Relaxed structures: Ta4WSe10

In a sheet of Ta4WSe10, one Ta atom in 8 (site 4 of 4) was replaced by Nb, Sb or Bi. All runs used one cell of 30 atoms, in which the atoms and the in-plane lattice relaxed.

A sheet of Ta4WSe10, relaxed in r2SCAN:
30
Lattice="14.9861 -0.0038 0 -0.7877 6.8294 0 0 0 16.4489" pbc="T T F"
Se 3.787 0.437 6.532
Se 9.76 1.124 6.521
Se 0.766 1.819 6.544
Se 3.393 3.851 6.532
Se 9.366 4.539 6.521
Se 0.372 5.234 6.544
Se 6.6 2.49 6.607
Se 12.595 3.181 6.6
Se 6.206 5.905 6.607
Se 12.202 6.595 6.6
Ta 0.047 0.007 8.22
Ta 5.663 0.652 8.22
Ta 11.688 1.345 8.22
W 2.689 2.04 8.22
Ta 8.644 2.726 8.22
Ta -0.347 3.421 8.22
Ta 5.269 4.067 8.22
Ta 11.294 4.759 8.22
W 2.296 5.455 8.22
Ta 8.25 6.14 8.22
Se 6.6 2.49 9.832
Se 12.595 3.181 9.84
Se 6.206 5.905 9.832
Se 12.202 6.595 9.84
Se 3.787 0.437 9.907
Se 9.76 1.124 9.918
Se 0.766 1.819 9.895
Se 3.393 3.851 9.907
Se 9.366 4.539 9.918
Se 0.372 5.234 9.895

A sheet of Ta4WSe10, relaxed in PBEsol:
30
Lattice="14.7935 0.0022 0 -0.7748 6.7274 0 0 0 16.4489" pbc="T T F"
Se 3.735 0.431 6.523
Se 9.644 1.112 6.521
Se 0.758 1.793 6.535
Se 3.348 3.795 6.523
Se 9.257 4.476 6.521
Se 0.371 5.156 6.535
Se 6.508 2.455 6.595
Se 12.432 3.138 6.581
Se 6.121 5.818 6.595
Se 12.044 6.501 6.581
Ta 0.029 0.005 8.22
Ta 5.601 0.646 8.22
Ta 11.57 1.333 8.22
W 2.66 2.011 8.22
Ta 8.512 2.686 8.22
Ta -0.358 3.369 8.22
Ta 5.214 4.01 8.22
Ta 11.182 4.697 8.22
W 2.273 5.375 8.22
Ta 8.125 6.049 8.22
Se 6.508 2.455 9.845
Se 6.121 5.818 9.845
Se 3.735 0.431 9.917
Se 9.644 1.112 9.918
Se 0.758 1.793 9.905
Se 12.432 3.138 9.859
Se 3.348 3.795 9.917
Se 9.257 4.476 9.918
Se 0.371 5.156 9.905
Se 12.044 6.501 9.859

Nb substituting for Ta (site 4 of 4) in a sheet of Ta4WSe10, 1 in 8, relaxed in r2SCAN:
30
Lattice="14.9936 -0.0026 0 -0.7875 6.8339 0 0 0 16.4489" pbc="T T F"
Se 3.788 0.436 6.537
Se 9.761 1.125 6.511
Se 0.768 1.819 6.545
Se 3.392 3.853 6.529
Se 9.369 4.543 6.536
Se 0.372 5.237 6.547
Se 6.6 2.495 6.609
Se 12.607 3.192 6.596
Se 6.208 5.908 6.608
Se 12.214 6.594 6.595
Ta 0.043 0.008 8.22
Ta 5.669 0.654 8.22
Nb 11.697 1.347 8.22
W 2.691 2.046 8.22
Ta 8.65 2.704 8.22
Ta -0.348 3.42 8.22
Ta 5.265 4.072 8.22
Ta 11.315 4.765 8.22
W 2.298 5.452 8.22
Ta 8.25 6.17 8.22
Se 6.6 2.495 9.831
Se 12.607 3.192 9.844
Se 6.208 5.908 9.832
Se 12.214 6.594 9.845
Se 3.788 0.436 9.903
Se 9.761 1.125 9.928
Se 0.768 1.819 9.894
Se 3.392 3.853 9.911
Se 9.369 4.543 9.903
Se 0.372 5.237 9.892

Nb substituting for Ta (site 4 of 4) in a sheet of Ta4WSe10, 1 in 8, relaxed in PBEsol:
30
Lattice="14.7984 0.003 0 -0.7747 6.7289 0 0 0 16.4489" pbc="T T F"
Se 3.735 0.431 6.527
Se 9.647 1.113 6.516
Se 0.761 1.793 6.533
Se 3.348 3.795 6.519
Se 9.259 4.477 6.531
Se 0.368 5.157 6.544
Se 6.509 2.457 6.596
Se 12.436 3.145 6.577
Se 6.124 5.82 6.595
Se 12.051 6.497 6.575
Ta 0.019 0.014 8.22
Ta 5.607 0.647 8.22
Nb 11.584 1.334 8.22
W 2.663 2.015 8.22
Ta 8.517 2.671 8.22
Ta -0.364 3.358 8.22
Ta 5.208 4.013 8.22
Ta 11.195 4.701 8.22
W 2.277 5.372 8.22
Ta 8.128 6.068 8.22
Se 6.509 2.457 9.844
Se 6.124 5.82 9.844
Se 3.735 0.431 9.913
Se 9.647 1.113 9.924
Se 0.761 1.793 9.907
Se 12.436 3.145 9.863
Se 3.348 3.795 9.921
Se 9.259 4.477 9.909
Se 0.368 5.157 9.895
Se 12.051 6.497 9.865

Sb substituting for Ta (site 4 of 4) in a sheet of Ta4WSe10, 1 in 8, relaxed in r2SCAN:
30
Lattice="15.1773 -0.0043 0 -0.7979 6.9287 0 0 0 16.4489" pbc="T T F"
Se 6.616 2.519 6.54
Se 12.844 3.329 6.532
Se 0.42 5.307 6.515
Se 12.472 6.61 6.532
Se 3.825 0.446 6.586
Se 9.662 1.112 6.575
Se 0.756 1.843 6.575
Se 3.466 3.906 6.608
Se 9.576 4.615 6.595
Se 6.2 5.991 6.556
Ta 5.777 0.684 8.22
Sb 11.883 1.369 8.22
W 2.699 2.069 8.22
Ta 8.531 2.836 8.22
Ta -0.309 3.533 8.22
Ta 5.497 4.134 8.22
Ta 11.661 4.856 8.22
W 2.268 5.524 8.22
Ta 8.162 6.11 8.22
Ta -0.689 6.878 8.22
Se 3.466 3.906 9.831
Se 9.576 4.615 9.845
Se 3.825 0.446 9.853
Se 9.662 1.112 9.865
Se 0.756 1.843 9.864
Se 6.616 2.519 9.9
Se 12.844 3.329 9.907
Se 0.42 5.307 9.925
Se 6.2 5.991 9.884
Se 12.472 6.61 9.908

Sb substituting for Ta (site 4 of 4) in a sheet of Ta4WSe10, 1 in 8, relaxed in PBEsol:
30
Lattice="14.9775 0 0 -0.7855 6.8102 0 0 0 16.4489" pbc="T T F"
Se 6.528 2.475 6.527
Se 12.686 3.278 6.521
Se 0.414 5.219 6.497
Se 6.127 5.885 6.537
Se 12.319 6.501 6.523
Se 3.779 0.44 6.578
Se 9.537 1.097 6.557
Se 0.749 1.815 6.559
Se 3.419 3.842 6.6
Se 9.44 4.536 6.587
Ta 5.718 0.666 8.22
Sb 11.698 1.346 8.22
W 2.658 2.035 8.22
Ta 8.422 2.776 8.22
Ta -0.307 3.47 8.22
Ta 5.43 4.07 8.22
Ta 11.485 4.774 8.22
W 2.243 5.433 8.22
Ta 8.056 6.021 8.22
Ta -0.677 6.768 8.22
Se 3.419 3.842 9.84
Se 3.779 0.44 9.862
Se 9.537 1.097 9.882
Se 0.749 1.815 9.881
Se 6.528 2.475 9.913
Se 12.686 3.278 9.918
Se 9.44 4.536 9.853
Se 0.414 5.219 9.942
Se 6.127 5.885 9.902
Se 12.319 6.501 9.916

Bi substituting for Ta (site 4 of 4) in a sheet of Ta4WSe10, 1 in 8, relaxed in r2SCAN:
30
Lattice="15.3202 0.0055 0 -0.8009 6.9403 0 0 0 16.4489" pbc="T T F"
Se 6.655 2.533 6.548
Se 13.023 3.38 6.521
Se 0.459 5.32 6.532
Se 12.658 6.604 6.521
Se 3.863 0.453 6.585
Se 9.651 1.109 6.55
Se 0.788 1.849 6.575
Se 3.496 3.914 6.603
Se 9.677 4.63 6.606
Se 6.236 5.995 6.567
Ta 5.809 0.693 8.22
Bi 11.953 1.371 8.22
W 2.731 2.079 8.22
Ta 8.593 2.842 8.22
Ta -0.286 3.531 8.22
Ta 5.513 4.137 8.22
Ta 11.793 4.873 8.22
W 2.318 5.537 8.22
Ta 8.218 6.126 8.22
Ta -0.669 6.902 8.22
Se 3.496 3.914 9.836
Se 9.677 4.63 9.834
Se 3.863 0.453 9.855
Se 9.651 1.109 9.889
Se 0.788 1.849 9.865
Se 6.655 2.533 9.892
Se 13.023 3.38 9.918
Se 0.459 5.32 9.908
Se 6.236 5.995 9.872
Se 12.658 6.604 9.918

Bi substituting for Ta (site 4 of 4) in a sheet of Ta4WSe10, 1 in 8, relaxed in PBEsol:
30
Lattice="15.1286 0.0187 0 -0.7849 6.7996 0 0 0 16.4489" pbc="T T F"
Se 9.537 1.099 6.522
Se 6.571 2.484 6.539
Se 12.877 3.339 6.505
Se 0.466 5.217 6.506
Se 6.173 5.874 6.545
Se 12.52 6.472 6.506
Se 3.821 0.448 6.573
Se 0.78 1.814 6.562
Se 3.452 3.835 6.589
Se 9.542 4.544 6.6
Ta 5.754 0.666 8.22
Bi 11.765 1.351 8.22
W 2.693 2.037 8.22
Ta 8.49 2.773 8.22
Ta -0.287 3.471 8.22
Ta 5.439 4.068 8.22
Ta 11.621 4.782 8.22
W 2.308 5.43 8.22
Ta 8.117 6.031 8.22
Ta -0.66 6.753 8.22
Se 9.542 4.544 9.839
Se 3.821 0.448 9.867
Se 9.537 1.099 9.917
Se 0.78 1.814 9.877
Se 6.571 2.484 9.901
Se 12.877 3.339 9.934
Se 3.452 3.835 9.851
Se 0.466 5.217 9.933
Se 6.173 5.874 9.895
Se 12.52 6.472 9.934
